Relaxed crystal structures

Ca8SnN2 (Immm), relaxed in r2SCAN+rVV10:
{"group": "Immm", "cell": {"a": 4.89, "b": 10.573, "c": 11.856}, "sites": [["Ca", "4g", 0, 0.3172, 0], ["Ca", "4i", 0, 0, 0.361], ["Ca", "8l", 0, 0.3343, 0.3626], ["Sn", "2a", 0, 0, 0], ["N", "4h", 0, 0.1698, 0.5]]}

CaHf2N3 (P-3m1), relaxed in r2SCAN+rVV10:
{"group": "P-3m1", "cell": {"a": 3.236, "c": 8.174}, "sites": [["Ca", "1a", 0, 0, 0], ["Hf", "2d", "1/3", "2/3", 0.6629], ["N", "2d", "1/3", "2/3", 0.1951], ["N", "1b", 0, 0, 0.5]]}

CaTh2N3 (P-3m1), relaxed in r2SCAN+rVV10:
{"group": "P-3m1", "cell": {"a": 3.643, "c": 8.788}, "sites": [["Ca", "1a", 0, 0, 0], ["Th", "2d", "1/3", "2/3", 0.6743], ["N", "2d", "1/3", "2/3", 0.1787], ["N", "1b", 0, 0, 0.5]]}

Ca2Hf3N5 (R-3m), relaxed in r2SCAN+rVV10:
{"group": "R-3m", "cell": {"a": 3.249, "c": 41.213}, "sites": [["Hf", "3a", 0, 0, 0], ["Hf", "6c", 0, 0, 0.199], ["Ca", "6c", 0, 0, 0.4005], ["N", "6c", 0, 0, 0.3042], ["N", "6c", 0, 0, 0.1065], ["N", "3b", 0, 0, 0.5]]}

CaHf3N4 (R-3m), relaxed in r2SCAN+rVV10:
{"group": "R-3m", "cell": {"a": 3.225, "c": 32.327}, "sites": [["Ca", "3a", 0, 0, 0], ["Hf", "6c", 0, 0, 0.2479], ["Hf", "3b", 0, 0, 0.5], ["N", "6c", 0, 0, 0.3827], ["N", "6c", 0, 0, 0.1263]]}

CaTi2N3 (P-3m1), relaxed in r2SCAN+rVV10:
{"group": "P-3m1", "cell": {"a": 3.062, "c": 7.891}, "sites": [["Ca", "1a", 0, 0, 0], ["Ti", "2d", "1/3", "2/3", 0.6564], ["N", "2d", "1/3", "2/3", 0.2042], ["N", "1b", 0, 0, 0.5]]}

CaHf3N4 (Pm-3m), relaxed in r2SCAN+rVV10:
{"group": "Pm-3m", "cell": {"a": 4.565}, "sites": [["Ca", "1a", 0, 0, 0], ["Hf", "3c", 0, 0.5, 0.5], ["N", "3d", 0.5, 0, 0], ["N", "1b", 0.5, 0.5, 0.5]]}

CaZr3N4 (Pm-3m), relaxed in r2SCAN+rVV10:
{"group": "Pm-3m", "cell": {"a": 4.619}, "sites": [["Ca", "1a", 0, 0, 0], ["Zr", "3c", 0, 0.5, 0.5], ["N", "3d", 0.5, 0, 0], ["N", "1b", 0.5, 0.5, 0.5]]}

CaZr2N3 (Immm), relaxed in r2SCAN+rVV10:
{"group": "Immm", "cell": {"a": 3.269, "b": 9.925, "c": 4.65}, "sites": [["Ca", "2a", 0, 0, 0], ["Zr", "4g", 0, 0.3346, 0], ["N", "2c", 0.5, 0.5, 0], ["N", "4h", 0, 0.3191, 0.5]]}

CaHf2N3 (Immm), relaxed in r2SCAN+rVV10:
{"group": "Immm", "cell": {"a": 3.231, "b": 9.828, "c": 4.603}, "sites": [["Ca", "2a", 0, 0, 0], ["Hf", "4g", 0, 0.3349, 0], ["N", "2c", 0.5, 0.5, 0], ["N", "4h", 0, 0.3178, 0.5]]}

CaHf3N4 (Pmmm), relaxed in r2SCAN+rVV10:
{"group": "Pmmm", "cell": {"a": 3.218, "b": 6.514, "c": 4.57}, "sites": [["Ca", "1a", 0, 0, 0], ["Hf", "1e", 0, 0.5, 0], ["Hf", "2p", 0.5, 0.2489, 0.5], ["N", "2o", 0.5, 0.2688, 0], ["N", "1c", 0, 0, 0.5], ["N", "1g", 0, 0.5, 0.5]]}

CaHf2N3 (P63/mmc), relaxed in r2SCAN+rVV10:
{"group": "P6_3/mmc", "cell": {"a": 3.234, "c": 16.616}, "sites": [["Ca", "2a", 0, 0, 0], ["Hf", "4f", "1/3", "2/3", 0.664], ["N", "4f", "1/3", "2/3", 0.0968], ["N", "2b", 0, 0, 0.25]]}

CaHf2N3 (C2/m), relaxed in r2SCAN+rVV10:
{"group": "C2/m", "cell": {"a": 5.629, "b": 9.739, "c": 5.668, "beta": 109.3}, "sites": [["Ca", "4g", 0, 0.1664, 0], ["Hf", "2b", 0, 0.5, 0], ["Hf", "2c", 0, 0, 0.5], ["Hf", "4h", 0, 0.3325, 0.5], ["N", "4i", 0.2722, 0, 0.2689], ["N", "8j", 0.2482, 0.3412, 0.2681]]}
